Relaxed structures from a DFT study of these cases:
- C on O's site with added F near the interface of amorphous SiO2 on amorphous InGaZnO4 (model 2)
- C on O's site near the interface of amorphous SiO2 on amorphous InGaZnO4 (model 2)

They can include metastable forms and reference structures, such as a clean host or a free molecule. Learned potentials proposed many of the starting structures, and made any amorphous part.

A periodic cell (CFGa20In20O149Si35Zn20, charge +3), relaxed in r2SCAN:
246
Lattice="11 0 0 0 11 0 0 0 26.7144" pbc="T T T"
In 0.024 8.985 0.017
In 8.418 5.813 0.071
Zn 9.05 1.129 0.208
O 7.029 1.461 0.172
O 3.537 9.013 0.158
Zn 10.761 3.504 0.571
O 7.258 3.968 0.56
O 6.677 6.89 0.735
Zn 5.895 0.165 0.91
O 6.789 9.468 0.908
O 9.757 10.497 0.947
Ga 2.562 10.473 1.088
Zn 2.692 7.528 1.242
O 9.758 7.743 1.241
Zn 2.403 2.498 1.702
O 3.942 6.18 1.726
O 4.25 0.015 1.779
O 9.619 2.4 1.849
O 1.466 9.131 1.828
O 1.066 4.045 1.993
O 9.095 5.308 2.088
O 1.636 0.802 2.156
In 8.512 9.15 2.187
Zn 10.738 6.517 2.312
Zn 10.603 0.635 2.391
In 7.902 3.426 2.542
In 5.715 6.62 2.582
O 1.472 6.786 3.025
O 3.463 3.221 3.099
In 2.803 5.169 3.174
O 6.623 1.96 3.309
O 7.46 7.61 3.428
Ga 4.576 10.205 3.432
O 8.993 10.718 3.483
O 6.752 5.037 3.644
Ga 1.66 8.554 3.632
In -0.001 3.461 3.664
O 3.564 8.687 3.735
Ga 8.497 5.973 3.794
O 6.364 10.135 3.808
Zn 4.855 2.304 4.023
Ga 7.451 0.594 4.241
Zn 1.929 0.756 4.215
O 0.167 1.543 4.293
O 9.149 4.034 4.375
O 10.032 6.774 4.415
O 3.86 0.554 4.471
O 4.408 6.172 4.472
O 0.959 9.931 4.671
Zn 10.091 0.003 5.137
O 1.51 4.541 5.074
Zn 6.895 8.63 5.108
Ga 5.746 5.097 5.312
Ga 3.735 7.629 5.488
O 8.573 1.254 5.577
O 4.613 3.561 5.65
O 1.825 7.707 5.641
Ga 2.769 3.484 6.031
In 0.291 6.229 5.967
O 5.001 8.944 6.024
O 6.647 6.747 6.112
O 8.326 9.535 6.097
O 6.06 0.968 6.319
O 2.377 1.68 6.296
In 8.981 3.158 6.321
O 7.062 4.232 6.423
In 4.259 0.007 6.488
Ga 1.136 9.397 6.51
O 9.608 5.252 7.005
O 10.945 10.857 6.952
Zn 7.733 0.32 7.177
Zn 6.041 2.717 7.217
Ga 7.806 5.824 7.22
O 3.985 6.598 7.164
Ga 0.857 1.389 7.363
O 10.796 2.877 7.392
O 2.682 9.897 7.374
Zn 5.565 7.707 7.525
Ga 9.162 8.882 7.548
O 10.951 8.304 7.606
O 2.748 3.928 7.835
O 7.932 2.196 8.063
Ga 2.938 5.693 8.306
O 1.104 6.046 8.28
O 8.421 7.362 8.284
Zn 10.92 4.472 8.449
O 4.437 0.636 8.675
Zn 3.296 2.342 8.816
O 8.355 10.126 8.753
O 5.333 3.141 9.034
O 6.967 5.525 8.97
O 1.622 1.317 9.068
O 5.367 8.73 9.087
Ga 0.612 7.651 9.31
In 3.561 9.806 9.263
Ga 8.584 2.64 9.674
Ga 8.622 6.183 9.748
O 9.333 4.369 9.843
O 2.468 7.991 9.821
Ga 5.591 4.753 9.859
O 3.829 5.517 10.022
Zn 9.75 10.662 10.016
O 9.969 1.547 10.155
In 7.035 9.104 10.186
In 5.4 1.445 10.373
O 0.059 9.23 10.42
Ga 0.697 2.063 10.454
O 10.405 6.679 10.455
O 1.11 3.893 10.683
O 7.389 2.101 11.048
O 3.626 2.563 10.988
O 7.886 7.289 11.054
Ga 3.501 7.232 11.226
O 3.399 10.757 11.256
Ga 2.816 4.245 11.428
O 6.015 10.656 11.352
Zn 10.556 4.863 11.469
O 8.618 9.869 11.514
O 6.026 4.847 11.683
In 1.456 10.046 11.723
O 5.188 7.919 11.812
O 0.984 1.106 11.976
In 9.7 8.152 12.084
O 2.772 5.915 12.344
In 7.56 0.409 12.536
Zn 6.982 3.421 12.5
O 2.764 8.486 12.527
In 6.609 6.624 12.602
In 2.831 1.585 12.795
In 4.495 9.713 12.798
F 10.885 6.626 13.034
C 9.767 4.122 13.164
O 5.96 1.99 13.291
O 2.894 3.57 13.261
O 0.371 9.212 13.415
O 8.579 3.903 13.508
Zn 1.556 7.379 13.562
O 8.284 7.377 13.649
O 2.385 10.861 13.915
O 10.723 3.904 14.05
O 8.78 0.212 14.066
In 3.547 5.202 14.256
O 5.571 10.695 14.266
O 5.427 6.186 14.361
Si 1.14 10.087 14.622
Si 5.588 1.261 14.71
O 4.023 1.745 15.106
O 2.336 6.612 15.212
Si 8.46 7.615 15.262
O 9.347 8.929 15.443
Si 9.433 10.544 15.356
O 0.02 10.952 15.371
O 1.381 2.728 15.543
Si 10.812 3.29 15.614
Si 5.519 7.12 15.736
O 4.335 8.232 15.656
O 1.791 9.069 15.692
O 6.743 1.69 15.769
O 9.485 2.397 15.84
O 6.95 7.808 15.844
O 9.175 6.378 15.982
Si 2.936 2.565 16.05
Si 2.795 7.903 16.14
O 3.737 4.046 16.179
Si 8.197 1.636 16.559
O 8.685 0.108 16.676
O 10.767 4.479 16.692
O 5.165 6.107 16.927
Si 9.653 5.523 17.277
O 2.86 1.911 17.482
Si 4.662 4.673 17.463
O 2.739 7.681 17.706
O 5.928 3.777 17.825
O 8.35 4.807 17.896
O 7.976 2.237 18.027
O 0.593 0.836 18.45
O 10.349 6.447 18.375
Si 7.404 3.658 18.529
O 3.661 4.814 18.681
Si 1.892 1.79 18.781
O 1.36 3.231 19.268
Si 2.67 7.967 19.311
O 9.858 9.774 19.394
O 3.077 9.487 19.629
Si 10.795 0.084 19.67
O 2.893 1.122 19.848
O 1.203 7.569 19.812
Si 10.883 6.653 19.897
O 7.345 3.726 20.127
O 3.714 7.02 20.072
Si 3.833 5.425 20.195
O 9.862 1.174 20.442
O 0.16 5.193 20.556
Si 2.579 10.709 20.575
Si 1.264 4.009 20.699
O 5.299 5.167 20.727
O 9.809 7.507 20.746
O 0.981 10.604 20.674
Si 9.309 9.04 20.78
O 2.68 4.716 21.06
O 7.709 9.081 21.077
Si 6.508 4.344 21.384
O 0.979 2.865 21.804
Si 9.343 0.658 21.903
O 7.724 0.574 22.007
O 9.831 10.069 21.97
O 3.212 10.759 22.025
O 7.384 5.357 22.247
O 5.854 3.157 22.259
Si 7.201 10.039 22.313
O 5.609 9.882 22.365
O 9.998 1.609 23.025
Si 4.393 10.645 23.094
Si 0.461 2.289 23.219
O 9.656 5.006 23.411
O 8.728 7.394 23.368
Si 8.258 5.841 23.519
O 4.96 1.061 23.612
Si 5.342 2.618 23.674
O 7.808 9.74 23.797
O 1.373 1.208 24.039
O 3.976 3.358 24.21
O 0.522 3.499 24.273
O 0.965 6.019 24.299
Si 8.84 8.637 24.398
O 3.79 9.861 24.36
Si 10.802 4.91 24.513
O 6.507 2.884 24.78
O 3.257 7.286 24.845
O 10.302 9.105 24.822
O 7.561 5.591 24.926
Si 2.078 6.337 25.422
O 5.59 8.359 25.429
Si 3.995 8.632 25.369
Si 1.219 1.235 25.662
Si 3.48 3.494 25.738
O 8.16 8.139 25.822
O 2.746 4.915 25.962
O 10.251 4.921 26.064
O 10.806 1.81 26.218
O 2.41 2.311 26.278
O 1.532 10.768 26.267
Si 6.396 2.923 26.392
Si 6.719 8.239 26.543
O 1.325 7.115 26.63
O 4.78 3.151 26.703

A periodic cell (CFGa20In20O149Si35Zn20, net moment 1 μB), relaxed in r2SCAN:
246
Lattice="11 0 0 0 11 0 0 0 26.7144" pbc="T T T"
In 10.986 9.015 0.05
In 8.435 5.823 0.129
Zn 9.025 1.143 0.23
O 6.992 1.466 0.156
O 3.513 9.031 0.156
O 7.246 3.977 0.549
Zn 10.728 3.498 0.606
O 6.719 6.93 0.749
O 6.777 9.504 0.902
Zn 5.904 0.211 1.024
O 9.737 10.519 0.98
Ga 2.532 10.503 1.097
Zn 2.647 7.548 1.242
O 9.705 7.759 1.252
Zn 2.348 2.522 1.727
O 3.942 6.222 1.681
O 4.214 0.038 1.786
O 9.538 2.396 1.787
O 1.416 9.161 1.803
O 1.021 4.051 2.007
O 9.084 5.308 2.119
O 1.606 0.826 2.15
In 8.47 9.2 2.244
Zn 10.548 0.7 2.441
Zn 10.683 6.552 2.375
In 7.882 3.422 2.577
In 5.706 6.643 2.58
O 1.466 6.82 2.942
O 3.524 3.303 2.967
In 2.813 5.219 3.167
O 6.581 1.962 3.305
O 7.457 7.621 3.449
Ga 4.537 10.234 3.448
O 8.914 10.788 3.516
O 6.731 5.048 3.633
Ga 1.597 8.577 3.632
O 3.501 8.73 3.695
O 6.337 10.162 3.747
In 0.029 3.581 3.772
Ga 8.473 5.965 3.85
Zn 4.809 2.36 4.001
O 0.132 1.611 4.245
Zn 1.887 0.802 4.256
Ga 7.342 0.645 4.391
O 9.122 4.055 4.41
O 4.407 6.226 4.415
O 10.038 6.738 4.448
O 3.829 0.604 4.469
O 0.882 9.988 4.622
Zn 10.054 0.055 5.136
O 1.517 4.616 5.064
Zn 6.867 8.661 5.101
Ga 5.712 5.118 5.312
Ga 3.687 7.687 5.439
O 8.605 1.324 5.614
O 4.565 3.599 5.599
O 1.763 7.76 5.555
O 4.995 8.99 5.945
Ga 2.744 3.572 6.08
In 0.24 6.29 6.119
O 6.618 6.728 6.113
O 8.298 9.549 6.087
O 6.141 0.953 6.187
O 2.314 1.766 6.263
In 9.008 3.215 6.404
O 7.03 4.218 6.394
In 4.281 0.049 6.478
Ga 1.062 9.443 6.47
O 10.933 10.925 6.933
O 3.936 6.66 7.039
Zn 7.802 0.352 7.231
Zn 6.087 2.684 7.224
O 9.545 5.272 7.155
Ga 7.724 5.797 7.288
O 2.655 9.899 7.254
Ga 0.842 1.445 7.392
O 10.835 2.973 7.465
Zn 5.524 7.74 7.472
O 10.872 8.302 7.525
Ga 9.055 8.841 7.569
O 2.776 4.055 7.852
O 7.974 2.212 8.092
O 1.069 6.069 8.234
Ga 2.949 5.859 8.326
O 8.238 7.384 8.335
O 4.405 0.667 8.551
Zn 10.94 4.493 8.681
Zn 3.296 2.448 8.798
O 8.324 10.123 8.761
O 5.395 3.099 8.991
O 7.116 5.284 9.028
O 5.326 8.765 9.012
O 1.632 1.338 9.069
In 3.481 9.797 9.161
Ga 0.599 7.734 9.3
O 2.5 7.861 9.652
Ga 8.522 2.606 9.763
O 4.081 5.759 9.831
Ga 8.655 6.123 9.781
Ga 5.606 4.68 9.904
Zn 9.736 10.606 10.04
O 9.943 1.51 10.181
O 9.352 4.285 10.159
In 6.941 9.037 10.223
O 10.345 6.792 10.321
O 0.236 9.388 10.301
In 5.238 1.431 10.405
Ga 0.705 1.964 10.494
O 3.595 2.706 10.773
O 0.946 3.803 10.89
O 3.406 10.696 11.044
O 7.32 2.139 11.117
Ga 3.662 7.202 11.075
O 7.805 7.162 11.08
O 5.999 10.698 11.308
O 8.55 9.816 11.499
Ga 2.691 3.999 11.618
O 5.931 4.779 11.748
O 5.285 7.946 11.774
In 1.542 10.11 11.769
Zn 10.231 4.153 11.922
In 9.501 8.011 12.028
O 0.87 1.081 12.085
O 2.983 5.776 12.252
O 2.801 8.426 12.392
In 7.535 0.413 12.536
Zn 7.029 3.458 12.627
In 6.588 6.524 12.693
In 4.459 9.78 12.683
Zn 1.723 6.937 13.161
O 2.758 3.433 13.376
O 8.462 4.629 13.36
C 0.06 7.829 13.458
O 0.386 9.251 13.537
O 6.223 2.001 13.559
O 10.6 3.407 13.716
O 8.06 7.521 13.805
O 9.022 0.688 13.862
In 1.258 1.987 13.885
O 2.423 10.807 13.913
O 5.702 10.604 14.126
In 3.587 5.036 14.318
O 5.345 6.241 14.429
Si 9.359 4.016 14.618
F 10.584 7.469 14.711
Si 1.279 10.032 14.714
Si 5.654 1.097 14.781
O 0.184 0.127 15.2
O 2.331 6.472 15.192
Si 9.534 10.964 15.181
O 4.18 1.556 15.267
Si 8.185 8.072 15.324
O 8.988 9.462 15.312
O 8.389 3.015 15.445
O 1.746 2.594 15.742
Si 5.382 7.271 15.73
O 4.12 8.275 15.658
O 9.949 4.985 15.792
O 6.637 8.238 15.804
O 1.635 8.997 15.868
O 6.593 1.239 16.099
Si 2.646 7.766 16.127
Si 3.247 2.46 16.21
O 4.017 3.992 16.218
O 9.136 0.727 16.543
Si 8.016 1.871 16.537
O 8.768 7.147 16.503
O 5.214 6.247 16.978
Si 9.455 5.83 17.097
Si 4.75 4.792 17.488
O 3.223 1.955 17.725
O 2.671 7.52 17.707
O 8.027 2.425 18.048
O 6.002 3.939 17.961
O 8.373 5.028 17.992
O 10.621 6.26 18.136
O 0.788 0.798 18.417
Si 7.488 3.834 18.599
O 3.682 4.894 18.667
Si 2.049 1.789 18.82
O 9.891 9.793 19.249
O 1.426 3.211 19.261
Si 2.64 7.943 19.267
O 3.055 9.481 19.52
Si 10.882 0.065 19.564
Si 10.897 6.593 19.709
O 1.169 7.578 19.803
O 2.904 1.112 20.019
O 3.68 7.059 20.115
O 7.45 3.859 20.207
Si 3.834 5.463 20.188
O 9.951 1.155 20.343
O 9.713 7.449 20.431
O 0.163 5.182 20.484
Si 9.303 9.01 20.596
O 0.981 10.514 20.633
Si 2.579 10.63 20.571
Si 1.28 4.013 20.663
O 5.303 5.217 20.726
O 7.709 9.069 20.949
O 2.687 4.732 21.048
Si 6.522 4.436 21.411
Si 9.399 0.613 21.781
O 0.98 2.89 21.786
O 9.831 10.002 21.825
O 7.775 0.561 21.861
O 3.191 10.526 22.03
Si 7.244 10.037 22.202
O 5.875 3.227 22.259
O 7.323 5.478 22.311
O 5.652 9.897 22.302
O 10.035 1.537 22.936
Si 4.42 10.62 23.051
Si 0.461 2.278 23.183
O 4.916 1.1 23.446
O 9.618 5.007 23.415
O 8.8 7.428 23.367
Si 5.325 2.64 23.641
Si 8.263 5.902 23.554
O 7.849 9.768 23.69
O 1.383 1.223 24.019
O 3.961 3.37 24.189
O 0.47 3.487 24.236
O 0.941 6.011 24.276
Si 8.865 8.697 24.376
O 3.902 9.912 24.393
Si 10.777 4.903 24.51
O 6.481 2.867 24.764
O 3.212 7.348 24.799
O 10.312 9.184 24.823
O 7.582 5.673 24.969
Si 2.054 6.375 25.392
Si 3.997 8.65 25.384
O 5.575 8.305 25.452
Si 1.211 1.262 25.649
Si 3.466 3.525 25.722
O 8.151 8.242 25.786
O 2.75 4.959 25.914
O 10.244 4.913 26.061
O 10.789 1.821 26.19
O 2.386 2.357 26.247
O 1.541 10.8 26.248
Si 6.381 2.933 26.386
Si 6.731 8.271 26.547
O 1.295 7.148 26.591
O 4.767 3.186 26.674

A periodic cell (CFGa20In20O149Si35Zn20, charge +4, net moment 1 μB), relaxed in r2SCAN:
246
Lattice="11 0 0 0 11 0 0 0 26.7144" pbc="T T T"
In 8.373 5.754 0.034
In 0.058 8.992 0.07
Zn 9.04 1.173 0.204
O 7.017 1.447 0.179
O 3.553 9.018 0.17
Zn 10.757 3.515 0.564
O 7.244 3.944 0.563
O 6.678 6.867 0.746
Zn 5.887 0.14 0.891
O 6.798 9.454 0.909
O 9.763 10.558 1.024
Ga 2.577 10.476 1.094
Zn 2.707 7.524 1.24
O 9.782 7.837 1.323
Zn 2.37 2.501 1.684
O 3.943 6.159 1.717
O 4.255 0.022 1.794
O 9.606 2.404 1.83
O 1.49 9.138 1.839
O 1.054 4.047 1.986
O 9.095 5.329 2.064
O 1.625 0.8 2.173
In 8.46 9.155 2.25
Zn 10.73 6.528 2.318
Zn 10.57 0.663 2.46
In 7.902 3.413 2.55
In 5.711 6.596 2.585
O 1.477 6.788 3.007
O 3.398 3.194 3.126
In 2.796 5.168 3.164
O 6.616 1.973 3.351
O 7.452 7.594 3.441
Ga 4.604 10.184 3.429
O 9.005 10.762 3.486
O 6.761 5.022 3.636
Ga 1.675 8.546 3.639
In 0.024 3.49 3.687
O 3.588 8.67 3.73
Ga 8.504 5.962 3.789
O 6.407 10.125 3.793
Zn 4.827 2.3 3.99
O 0.13 1.517 4.21
Zn 1.941 0.761 4.259
Ga 7.354 0.635 4.389
O 9.153 4.022 4.362
O 10.041 6.751 4.42
O 3.891 0.525 4.483
O 4.415 6.141 4.463
O 0.959 9.93 4.67
O 1.505 4.548 5.064
Zn 6.921 8.604 5.126
Zn 10.07 10.918 5.173
Ga 5.757 5.07 5.305
Ga 3.756 7.607 5.48
O 8.637 1.241 5.604
O 4.625 3.526 5.645
O 1.847 7.706 5.62
Ga 2.77 3.478 6.006
In 0.296 6.242 5.996
O 5.043 8.913 6.01
O 8.419 9.514 6.037
O 6.659 6.722 6.102
O 6.159 0.914 6.225
O 2.309 1.685 6.192
In 9.002 3.166 6.325
O 7.073 4.208 6.409
Ga 1.168 9.39 6.507
In 4.338 10.951 6.479
O 9.614 5.239 7.007
O 10.969 10.847 6.952
O 3.998 6.576 7.145
Zn 7.813 0.336 7.231
Zn 6.058 2.689 7.196
Ga 7.814 5.806 7.215
O 2.72 9.893 7.349
Ga 0.867 1.39 7.358
O 10.81 2.878 7.385
Zn 5.58 7.663 7.533
Ga 9.188 8.858 7.535
O 10.979 8.284 7.584
O 2.761 3.906 7.808
O 7.932 2.195 8.066
O 1.118 6.03 8.248
Ga 2.951 5.671 8.293
O 8.431 7.353 8.265
Zn 10.936 4.458 8.47
O 4.487 0.632 8.614
O 8.378 10.105 8.728
Zn 3.331 2.346 8.818
O 1.663 1.313 9.039
O 5.35 3.124 9.012
O 6.973 5.523 8.951
O 5.391 8.745 9.049
In 3.579 9.805 9.25
Ga 0.634 7.637 9.305
Ga 8.595 2.627 9.684
Ga 8.636 6.172 9.736
O 9.338 4.356 9.838
Ga 5.607 4.735 9.847
O 2.491 7.969 9.788
O 3.845 5.497 9.997
Zn 9.76 10.646 10.023
O 9.999 1.531 10.099
In 7.041 9.082 10.186
In 5.414 1.433 10.367
Ga 0.723 2.05 10.429
O 10.421 6.662 10.427
O 0.076 9.216 10.404
O 1.121 3.887 10.648
O 7.404 2.079 11.046
O 3.637 2.549 10.971
O 7.902 7.273 11.041
Ga 3.518 7.22 11.208
O 3.412 10.738 11.215
O 6.021 10.644 11.332
Ga 2.827 4.235 11.414
Zn 10.572 4.852 11.469
O 8.621 9.854 11.499
O 6.05 4.83 11.663
In 1.471 10.037 11.712
O 5.21 7.912 11.779
O 1.003 1.099 11.95
In 9.712 8.14 12.082
O 2.797 5.902 12.324
Zn 6.996 3.405 12.5
O 2.778 8.472 12.501
In 7.545 0.38 12.551
In 6.622 6.608 12.592
In 2.836 1.583 12.801
In 4.499 9.698 12.783
F 10.912 6.606 12.995
O 2.892 3.564 13.241
C 9.781 4.104 13.16
O 5.941 1.991 13.274
O 0.384 9.193 13.397
O 8.591 3.889 13.501
Zn 1.574 7.366 13.55
O 8.303 7.358 13.633
O 2.397 10.836 13.879
O 8.817 0.212 14.036
O 10.734 3.89 14.045
O 5.595 10.692 14.232
In 3.557 5.184 14.253
O 5.437 6.172 14.339
Si 1.151 10.069 14.607
Si 5.589 1.257 14.698
O 4.018 1.722 15.099
O 2.348 6.6 15.196
Si 8.476 7.602 15.248
Si 9.447 10.537 15.338
O 9.358 8.923 15.414
O 0.037 10.94 15.354
O 1.388 2.711 15.537
Si 10.82 3.278 15.614
O 4.349 8.218 15.633
O 6.752 1.683 15.745
Si 5.532 7.105 15.718
O 1.81 9.057 15.672
O 9.492 2.386 15.835
O 6.963 7.792 15.822
O 9.196 6.373 15.972
Si 2.938 2.546 16.057
Si 2.812 7.891 16.126
O 3.742 4.027 16.171
Si 8.202 1.625 16.549
O 8.689 0.096 16.652
O 10.777 4.469 16.688
O 5.175 6.087 16.903
Si 9.656 5.509 17.269
O 2.861 1.894 17.488
Si 4.666 4.662 17.455
O 2.756 7.67 17.691
O 5.923 3.758 17.823
O 8.344 4.786 17.86
O 7.973 2.217 18.018
O 10.33 6.426 18.384
O 0.59 0.829 18.46
Si 7.405 3.643 18.515
O 3.661 4.819 18.668
Si 1.892 1.779 18.79
O 1.366 3.224 19.269
Si 2.669 7.963 19.294
O 9.847 9.768 19.413
O 3.071 9.485 19.608
Si 10.791 0.076 19.679
O 1.196 7.571 19.78
O 2.888 1.113 19.865
Si 10.885 6.646 19.895
O 7.359 3.727 20.115
O 3.703 7.019 20.072
Si 3.839 5.426 20.183
O 9.862 1.162 20.461
O 0.181 5.193 20.564
Si 2.574 10.69 20.574
Si 1.28 4.005 20.698
O 5.315 5.181 20.698
O 0.976 10.587 20.681
O 9.822 7.498 20.763
Si 9.316 9.029 20.8
O 2.702 4.7 21.057
O 7.718 9.059 21.111
Si 6.527 4.372 21.36
O 0.99 2.865 21.809
Si 9.351 0.646 21.923
O 7.733 0.559 22.045
O 9.835 10.056 21.999
O 3.201 10.707 22.029
O 7.414 5.408 22.196
O 5.88 3.208 22.271
Si 7.205 10.025 22.335
O 5.613 9.874 22.382
O 10.01 1.604 23.041
Si 4.393 10.648 23.088
Si 0.472 2.287 23.219
O 9.655 4.977 23.402
O 8.808 7.387 23.412
Si 8.277 5.843 23.488
O 4.942 1.086 23.558
Si 5.339 2.635 23.658
O 7.791 9.709 23.83
O 1.382 1.206 24.046
O 3.974 3.37 24.213
O 0.537 3.499 24.28
O 0.949 6.031 24.306
Si 8.844 8.638 24.434
O 3.821 9.893 24.392
Si 10.802 4.903 24.505
O 6.495 2.867 24.787
O 3.243 7.307 24.849
O 7.535 5.581 24.877
O 10.274 9.182 24.902
Si 2.07 6.347 25.422
O 5.595 8.336 25.442
Si 4.005 8.64 25.373
Si 1.215 1.236 25.663
Si 3.472 3.502 25.735
O 8.173 8.092 25.848
O 2.737 4.924 25.962
O 10.232 4.92 26.054
O 10.8 1.811 26.219
O 2.399 2.318 26.286
O 1.525 10.773 26.289
Si 6.374 2.903 26.393
O 1.319 7.122 26.639
Si 6.724 8.214 26.552
O 4.764 3.147 26.711

A periodic cell (CFGa20In20O149Si35Zn20, charge +3), relaxed in r2SCAN:
246
Lattice="11 0 0 0 11 0 0 0 26.7144" pbc="T T T"
O 4.72 3.218 0.004
In 10.961 9.046 0.008
In 8.402 5.899 0.126
O 3.453 9.085 0.059
Zn 9.011 1.191 0.23
O 6.985 1.535 0.202
Zn 10.727 3.559 0.587
O 7.204 4.037 0.591
O 6.619 6.962 0.729
Zn 5.848 0.224 0.887
O 6.714 9.522 0.905
O 9.708 10.553 0.976
Ga 2.52 10.511 1.067
Zn 2.663 7.571 1.171
O 9.686 7.793 1.227
Zn 2.368 2.533 1.709
O 3.904 6.25 1.729
O 4.21 0.038 1.761
O 1.455 9.15 1.81
O 9.594 2.446 1.863
O 1.045 4.077 2
O 9.083 5.355 2.109
O 1.608 0.833 2.153
In 8.441 9.228 2.198
Zn 10.693 6.612 2.333
Zn 10.566 0.685 2.418
In 7.882 3.465 2.561
In 5.686 6.668 2.589
O 1.436 6.82 3.026
O 3.451 3.273 3.081
In 2.781 5.218 3.171
O 6.624 2.016 3.381
O 7.437 7.655 3.432
Ga 4.576 10.243 3.409
O 8.955 10.767 3.531
Ga 1.685 8.584 3.611
In 10.997 3.513 3.688
O 6.744 5.083 3.652
O 3.583 8.72 3.731
Ga 8.477 6.017 3.815
O 6.361 10.18 3.801
Zn 4.835 2.369 4.012
Zn 1.939 0.796 4.201
O 0.18 1.589 4.3
Ga 7.402 0.647 4.361
O 9.146 4.082 4.395
O 10.005 6.835 4.427
O 3.871 0.594 4.463
O 4.425 6.206 4.48
O 0.976 9.964 4.644
Zn 10.107 0.04 5.13
O 1.515 4.593 5.087
Zn 6.91 8.679 5.107
Ga 5.76 5.124 5.33
Ga 3.757 7.66 5.501
O 8.623 1.287 5.639
O 1.856 7.732 5.62
O 4.618 3.595 5.656
In 0.296 6.302 5.958
O 5.036 8.964 6.023
Ga 2.778 3.552 6.071
O 6.712 6.761 6.138
O 8.3 9.558 6.162
O 6.154 0.964 6.277
O 2.413 1.732 6.313
In 8.99 3.2 6.339
O 7.072 4.252 6.441
In 4.303 0.032 6.463
Ga 1.155 9.432 6.473
O 10.974 10.882 6.938
O 9.634 5.306 7.02
Zn 6.088 2.709 7.202
O 4.034 6.626 7.178
Zn 7.826 0.375 7.26
Ga 0.875 1.422 7.344
O 10.825 2.916 7.345
Ga 7.849 5.845 7.268
O 2.718 9.872 7.328
Zn 5.639 7.732 7.507
O 10.967 8.286 7.511
Ga 9.186 8.893 7.574
O 2.763 3.995 7.871
O 8.031 2.275 8.162
O 1.107 6.07 8.32
Zn 10.954 4.495 8.372
Ga 2.968 5.779 8.365
O 8.445 7.409 8.41
O 4.47 0.572 8.586
Zn 3.324 2.322 8.773
O 8.481 10.169 8.811
O 1.603 1.392 9.046
O 5.342 3.081 8.989
O 7.188 5.391 9.005
O 5.551 8.714 9.088
Ga 0.735 7.785 9.247
In 3.665 9.651 9.168
O 2.651 7.753 9.697
Ga 8.632 2.739 9.812
Ga 5.744 4.663 9.811
Ga 8.727 6.198 9.851
O 9.57 4.458 10.014
O 3.959 5.421 10.034
Zn 9.95 10.704 9.987
O 0.461 9.489 10.107
In 7.213 9.049 10.23
In 5.416 1.302 10.316
O 10.002 1.617 10.356
Ga 0.792 2.08 10.516
O 10.535 6.954 10.502
O 3.627 2.333 10.919
O 1.363 3.835 10.881
O 7.316 2.198 11.087
O 3.594 10.534 11.085
Zn 0.167 5.244 11.193
O 8 7.236 11.219
Ga 3.215 4.137 11.343
Ga 3.591 7.089 11.251
O 6.228 10.612 11.374
O 6.142 4.828 11.58
O 8.864 9.891 11.569
In 1.64 10.068 11.704
O 5.288 7.73 11.825
O 1.179 1.106 12.007
O 2.698 5.753 12.329
In 9.697 8.115 12.309
In 7.807 0.57 12.406
O 2.785 8.361 12.449
In 4.626 9.569 12.659
Zn 6.239 3.366 12.784
In 6.734 6.435 12.782
O 4.133 3.574 13.001
F 10.874 6.266 12.979
In 2.811 1.777 13.091
O 10.708 3.089 13.15
O 0.385 9.063 13.369
Zn 1.571 7.241 13.464
O 6.304 1.664 13.638
O 7.735 4.661 13.745
O 2.41 10.72 13.824
O 9.084 1.006 13.936
C 9.891 3.108 13.923
O 8.342 7.506 13.865
In 3.449 5.06 14.278
O 5.465 10.348 14.323
O 5.266 6.273 14.385
Si 1.154 9.997 14.558
O 2.163 3.128 14.683
Si 5.606 0.84 14.874
Si 8.575 4.114 14.973
O 4.123 1.542 15.138
O 0.126 0.04 15.204
Si 9.516 0.11 15.219
O 2.197 6.507 15.194
O 8.847 9.633 15.198
Si 8.225 8.154 15.365
Si 5.354 7.212 15.733
O 6.656 8.132 15.73
O 1.582 8.973 15.719
O 7.742 3.058 15.791
O 4.09 8.211 15.76
Si 3.133 2.629 15.879
O 9.578 4.979 15.877
O 4.027 4.002 16.205
Si 2.579 7.794 16.167
O 6.42 0.947 16.282
O 9.055 0.866 16.559
O 8.925 7.329 16.561
Si 7.739 1.758 16.781
O 5.267 6.182 16.98
O 2.4 2.065 17.143
Si 9.288 5.901 17.239
Si 4.707 4.769 17.52
O 2.5 7.548 17.732
O 8.133 5.086 18.022
O 5.869 3.849 18.081
O 0.417 0.821 18.332
O 7.863 2.351 18.264
O 10.491 6.165 18.258
Si 1.693 1.814 18.574
O 3.574 4.912 18.625
Si 7.361 3.828 18.718
O 1.21 3.216 19.207
Si 2.515 7.936 19.317
O 9.774 9.756 19.311
O 2.812 1.095 19.497
Si 10.698 0.08 19.593
O 2.964 9.46 19.552
Si 10.795 6.561 19.828
O 1.048 7.571 19.856
O 3.556 7.022 20.123
Si 3.728 5.428 20.177
O 7.408 3.922 20.309
O 9.775 1.152 20.39
Si 2.524 10.772 20.402
O 9.604 7.421 20.515
O 0.075 5.155 20.592
O 0.928 10.672 20.578
Si 1.17 3.953 20.659
O 5.199 5.182 20.712
Si 9.206 8.989 20.674
O 2.6 4.638 21.002
O 7.615 9.058 21.006
Si 6.414 4.466 21.477
Si 9.29 0.604 21.845
O 0.917 2.795 21.755
O 3.212 10.944 21.831
O 7.671 0.555 21.927
O 9.767 10.001 21.87
Si 7.12 10.035 22.236
O 5.794 3.224 22.295
O 5.527 9.915 22.268
O 7.166 5.538 22.381
O 9.958 1.521 22.986
Si 4.315 10.703 22.976
Si 0.392 2.258 23.183
O 9.514 5.018 23.422
O 8.742 7.444 23.393
O 4.91 1.079 23.583
Si 8.171 5.931 23.583
Si 5.281 2.64 23.692
O 7.721 9.758 23.724
O 1.329 1.234 24.043
O 3.909 3.369 24.222
O 0.403 3.505 24.195
O 3.681 9.851 24.19
O 0.872 6.023 24.273
Si 8.783 8.722 24.386
Si 10.702 4.914 24.486
O 6.439 2.921 24.803
O 3.182 7.31 24.796
O 10.224 9.243 24.82
O 7.505 5.707 25.008
Si 3.916 8.681 25.275
Si 1.995 6.37 25.381
O 5.516 8.433 25.397
Si 1.158 1.283 25.662
Si 3.419 3.539 25.746
O 8.09 8.255 25.81
O 2.673 4.957 25.942
O 10.19 4.935 26.051
O 10.749 1.87 26.213
O 2.352 2.354 26.282
O 1.455 10.817 26.272
Si 6.343 2.995 26.419
Si 6.643 8.303 26.521
O 1.258 7.166 26.59
